Relaxed surfaces of SiMn2Os3 (P-62m)

Miller indices refer to the conventional cell with roughly a = 4.6 Å, c = 4.2 Å. A slab's termination, or an adsorbate's site, needn't be the most stable one. Unless it was free, the lattice is the bulk crystal's, which may come from another functional.

A (0001) slab (6 Mn, 9 Os and 3 Si atoms), relaxed in r2SCAN with the first 9 atoms held:
18
Lattice="4.7734 0 0 -2.3867 4.1339 0 0 0 24.6381" pbc="T T F"
Mn 2.387 1.378 5.943
Mn 0 2.756 5.942
Si 0 0 6.01
Os 1.57 0 8.011
Os -0.785 1.36 8.011
Os 1.602 2.774 8.011
Si 0 0 10.043
Mn 2.387 1.378 10.043
Mn 0 2.756 10.043
Os 1.558 0 12.125
Os -0.779 1.349 12.125
Os 1.608 2.785 12.125
Mn 2.387 1.378 14.144
Mn 0 2.756 14.144
Si 0 0 14.179
Os 1.588 0 16.116
Os -0.794 1.376 16.116
Os 1.592 2.759 16.116

A (0001) slab with N added as an adsorbate (18 Mn, 1 N, 27 Os and 9 Si atoms, net moment 0.6 μB), relaxed in r2SCAN with the first 27 atoms held:
55
Lattice="0 8.2678 0 -7.1602 4.1339 0 0 0 24.6381" pbc="T T F"
Mn -2.387 1.378 5.943
Mn -4.773 2.756 5.942
Mn 0 2.756 5.942
Mn -4.773 5.512 5.943
Mn 0 5.512 5.943
Mn -2.387 6.89 5.942
Si 0 0 6.01
Si -2.387 4.134 6.01
Si -4.773 8.268 6.01
Os -0.785 1.36 8.011
Os -3.172 2.774 8.011
Os -5.59 4.134 8.011
Os -0.817 4.134 8.011
Os -3.172 5.494 8.011
Os -5.559 6.908 8.011
Os -0.785 6.908 8.011
Os -3.203 8.268 8.011
Os -5.558 9.628 8.011
Si 0 0 10.043
Mn -2.387 1.378 10.043
Mn -4.773 2.756 10.043
Mn 0 2.756 10.043
Si -2.387 4.134 10.043
Mn -4.773 5.512 10.043
Mn 0 5.512 10.043
Mn -2.387 6.89 10.043
Si -4.773 8.268 10.043
Os -0.778 1.345 12.109
Os -3.163 2.788 12.109
Os -5.609 4.138 12.129
Os -0.823 4.128 12.127
Os -3.167 5.475 12.129
Os -5.546 6.922 12.129
Os -0.788 6.917 12.127
Os -3.221 8.269 12.109
Os -5.55 9.625 12.127
Mn -2.387 1.378 14.103
Mn -4.767 2.774 14.147
Mn 0 5.512 14.136
Mn -7.149 6.875 14.147
Mn -2.406 6.887 14.147
Si -2.385 4.147 14.183
Mn -4.774 5.512 14.176
Si -4.787 8.263 14.183
Si -7.15 12.393 14.183
Os -0.854 1.372 16.086
Os -3.148 2.709 16.086
Os -0.812 4.135 16.108
Os -0.788 6.903 16.108
Os -3.159 8.321 16.086
Os -5.562 9.632 16.108
Os -5.6 4.067 16.194
Os -3.11 5.52 16.194
Os -5.613 6.949 16.194
N -4.774 5.512 17.214

A (0001) slab with N added as an adsorbate (18 Mn, 1 N, 27 Os and 9 Si atoms), relaxed in r2SCAN with the first 27 atoms held:
55
Lattice="0 8.2678 0 -7.1602 4.1339 0 0 0 24.6381" pbc="T T F"
Mn -2.387 1.378 5.943
Mn -4.773 2.756 5.942
Mn 0 2.756 5.942
Mn -4.773 5.512 5.943
Mn 0 5.512 5.943
Mn -2.387 6.89 5.942
Si 0 0 6.01
Si -2.387 4.134 6.01
Si -4.773 8.268 6.01
Os -0.785 1.36 8.011
Os -3.172 2.774 8.011
Os -5.59 4.134 8.011
Os -0.817 4.134 8.011
Os -3.172 5.494 8.011
Os -5.559 6.908 8.011
Os -0.785 6.908 8.011
Os -3.203 8.268 8.011
Os -5.558 9.628 8.011
Si 0 0 10.043
Mn -2.387 1.378 10.043
Mn -4.773 2.756 10.043
Mn 0 2.756 10.043
Si -2.387 4.134 10.043
Mn -4.773 5.512 10.043
Mn 0 5.512 10.043
Mn -2.387 6.89 10.043
Si -4.773 8.268 10.043
Os -0.777 1.347 12.122
Os -3.167 2.784 12.129
Os -5.605 4.134 12.122
Os -0.827 4.134 12.13
Os -3.167 5.485 12.13
Os -5.55 6.923 12.108
Os -0.777 6.922 12.122
Os -3.22 8.268 12.108
Os -5.55 9.613 12.109
Mn -4.789 5.521 14.141
Mn -7.145 6.881 14.141
Mn -2.386 6.908 14.14
Mn -2.386 9.629 14.14
Mn -7.145 9.656 14.141
Mn -4.789 11.016 14.141
Si 0 0.001 14.198
Si -2.387 4.135 14.175
Si -4.774 8.269 14.157
Os -3.182 2.756 16.09
Os -0.795 4.135 16.09
Os -3.182 5.513 16.09
Os -5.543 6.936 16.092
Os -3.234 8.269 16.092
Os -5.543 9.602 16.092
Os -0.823 1.427 16.182
Os -5.514 4.135 16.182
Os -0.823 6.843 16.182
N 0 0.001 17.232

A (0001) slab with O added as an adsorbate (18 Mn, 1 O, 27 Os and 9 Si atoms), relaxed in r2SCAN with the first 27 atoms held:
55
Lattice="0 8.2678 0 -7.1602 4.1339 0 0 0 24.6381" pbc="T T F"
Os -0.794 1.376 6.045
Os -3.181 2.758 6.045
Os -5.571 4.134 6.045
Os -0.798 4.134 6.045
Os -3.181 5.51 6.045
Os -5.568 6.892 6.045
Os -0.795 6.892 6.045
Os -3.185 8.268 6.045
Os -5.568 9.644 6.045
Si 0 0 7.981
Mn -2.387 1.378 8.018
Mn -4.773 2.756 8.018
Mn 0 2.756 8.018
Si -2.387 4.134 7.981
Mn -4.773 5.512 8.018
Mn 0 5.512 8.018
Mn -2.387 6.89 8.018
Si -4.773 8.268 7.981
Os -0.778 1.348 10.043
Os -3.165 2.786 10.043
Os -5.604 4.134 10.043
Os -0.83 4.134 10.043
Os -3.165 5.482 10.043
Os -5.552 6.92 10.043
Os -0.778 6.92 10.043
Os -3.217 8.268 10.043
Os -5.552 9.616 10.043
Mn -2.376 1.379 12.116
Mn -4.777 2.766 12.116
Mn -4.789 5.507 12.129
Mn -0.005 5.493 12.094
Mn -7.157 6.874 12.129
Mn -2.4 6.876 12.094
Si -7.141 4.168 12.164
Si -2.377 4.151 12.171
Si -4.788 8.242 12.157
Os -3.171 2.777 14.142
Os -0.789 6.902 14.074
Os -3.197 8.267 14.127
Os -5.562 9.633 14.127
Os -0.794 1.365 14.238
Os -5.581 4.129 14.238
Os -0.804 4.128 14.184
Os -3.183 5.502 14.184
Os -5.561 6.904 14.183
Si -4.75 8.309 16.125
Si -7.154 4.144 16.185
Si -2.378 4.149 16.153
Mn -2.323 6.936 16.19
Mn -7.152 9.724 16.189
Mn -2.431 9.651 16.22
Mn -4.747 10.988 16.221
Mn -4.736 5.552 16.325
Mn -7.145 6.943 16.326
O -6.488 5.298 17.267

A (0001) slab (18 Mn, 27 Os and 9 Si atoms), relaxed in r2SCAN with the first 27 atoms held:
54
Lattice="0 8.2678 0 -7.1602 4.1339 0 0 0 24.6381" pbc="T T F"
Os -0.794 1.376 6.045
Os -3.181 2.758 6.045
Os -5.571 4.134 6.045
Os -0.798 4.134 6.045
Os -3.181 5.51 6.045
Os -5.568 6.892 6.045
Os -0.795 6.892 6.045
Os -3.185 8.268 6.045
Os -5.568 9.644 6.045
Si 0 0 7.981
Mn -2.387 1.378 8.018
Mn -4.773 2.756 8.018
Mn 0 2.756 8.018
Si -2.387 4.134 7.981
Mn -4.773 5.512 8.018
Mn 0 5.512 8.018
Mn -2.387 6.89 8.018
Si -4.773 8.268 7.981
Os -0.778 1.348 10.043
Os -3.165 2.786 10.043
Os -5.604 4.134 10.043
Os -0.83 4.134 10.043
Os -3.165 5.482 10.043
Os -5.552 6.92 10.043
Os -0.778 6.92 10.043
Os -3.217 8.268 10.043
Os -5.552 9.616 10.043
Mn -2.385 1.38 12.114
Mn -4.773 2.759 12.114
Mn -4.774 5.514 12.116
Mn -0.001 5.513 12.112
Mn -7.158 6.89 12.116
Mn -2.385 6.89 12.112
Si -2.386 4.134 12.161
Si -4.773 8.269 12.158
Si -0.001 8.266 12.159
Os -0.787 1.365 14.162
Os -3.174 2.771 14.158
Os -5.585 4.135 14.162
Os -0.81 4.135 14.16
Os -3.174 5.5 14.16
Os -5.56 6.907 14.16
Os -0.787 6.905 14.155
Os -3.197 8.269 14.156
Os -5.56 9.634 14.156
Mn -2.387 1.378 16.233
Mn -4.773 2.756 16.234
Si -7.159 4.136 16.155
Si -2.385 4.136 16.151
Mn -4.772 5.514 16.235
Mn 0.001 5.515 16.23
Mn -7.159 6.892 16.237
Mn -2.384 6.892 16.231
Si -4.772 8.27 16.153

A (10-13) slab (32 Mn, 48 Os and 16 Si atoms), relaxed in r2SCAN:
96
Lattice="4.7734 0 0 0 26.1258 0 0 0 24.7681" pbc="T T F"
Os 1.524 0.402 7.445
Mn 4.771 6.562 7.428
Mn 2.295 19.577 7.434
Os 1.661 12.311 7.842
Os 3.92 25.497 7.792
Si 2.362 5.174 7.955
Si 4.666 18.207 7.952
Mn 0.015 3.893 8.214
Os 4.047 11.089 8.193
Mn 2.308 16.943 8.261
Os 1.538 24.112 8.269
Mn 2.359 2.528 8.642
Os 1.64 9.827 8.599
Os 3.961 22.91 8.586
Mn 4.686 15.592 8.681
Os 4.005 8.601 8.873
Os 1.541 21.604 8.879
Si 0.004 1.285 9.157
Os 1.718 7.25 9.2
Si 2.316 14.309 9.156
Os 4.025 20.301 9.174
Mn 0.01 13.064 9.601
Mn 2.423 0.004 9.697
Os 3.985 5.855 9.764
Os 1.508 18.908 9.783
Mn 2.454 11.769 10.065
Mn 4.764 24.825 10.096
Os 1.636 4.55 10.226
Os 3.94 17.605 10.233
Si 0.053 10.457 10.46
Si 2.424 23.499 10.483
Os 4.017 3.205 10.591
Os 1.556 16.269 10.636
Mn 2.447 9.114 10.867
Mn 0.004 22.168 10.865
Os 1.589 1.954 11.126
Os 3.904 15.005 11.126
Mn 0.068 7.792 11.213
Mn 2.395 20.837 11.216
Os 4.051 0.687 11.55
Si 2.401 6.46 11.627
Os 1.597 13.736 11.553
Si 4.71 19.527 11.645
Os 4.009 12.392 12.01
Os 1.633 25.437 12.027
Mn 0.046 5.197 12.143
Mn 2.363 18.261 12.15
Os 1.601 11.075 12.354
Os 3.987 24.132 12.413
Mn 2.432 3.883 12.624
Mn 4.749 16.945 12.618
Os 4.019 9.77 12.74
Os 1.623 22.815 12.758
Si 0.014 2.621 13.139
Si 2.323 15.679 13.123
Os 1.665 8.393 13.217
Os 3.983 21.47 13.215
Mn 2.454 1.289 13.554
Os 3.976 7.127 13.64
Mn 0.009 14.369 13.552
Os 1.517 20.201 13.643
Mn 2.39 13.039 13.902
Mn 0.06 26.092 13.9
Os 3.942 18.938 14.132
Os 1.631 5.876 14.175
Si 0.038 11.707 14.284
Si 2.439 24.749 14.308
Os 4.023 4.53 14.54
Os 1.554 17.601 14.536
Mn 2.378 10.381 14.671
Mn 0.068 23.438 14.702
Os 1.598 3.225 15.003
Os 3.895 16.299 14.985
Mn 0.036 9.076 15.07
Mn 2.396 22.143 15.167
Os 4.104 1.831 15.567
Si 2.391 7.795 15.61
Os 1.638 14.905 15.594
Si 4.703 20.897 15.612
Os 1.618 0.479 15.894
Os 3.928 13.602 15.889
Mn 4.745 6.552 16.124
Mn 2.299 19.615 16.087
Os 1.575 12.295 16.182
Os 4.027 25.379 16.168
Os 3.925 11.094 16.498
Mn 4.694 18.263 16.507
Mn 2.401 5.187 16.552
Os 1.661 24.117 16.574
Si 4.749 3.907 16.811
Si 2.28 16.999 16.815
Os 4.048 22.895 16.926
Os 1.534 9.708 16.975
Mn 2.385 2.518 17.338
Os 3.911 8.678 17.321
Mn 4.681 15.629 17.333
